Relaxed crystal structures

KNiTiS3 (P21/m), relaxed in r2SCAN:
{"group": "P2_1/m", "cell": {"a": 8.301, "b": 3.566, "c": 8.99, "beta": 113.09}, "sites": [["K", "2e", 0.2279, 0.25, 0.2508], ["Ni", "2e", 0.0826, 0.25, 0.5963], ["Ti", "2e", 0.6875, 0.25, 0.1615], ["S", "2e", 0.1212, 0.25, 0.8585], ["S", "2e", 0.5287, 0.25, 0.8587], ["S", "2e", 0.7777, 0.25, 0.4493]]}
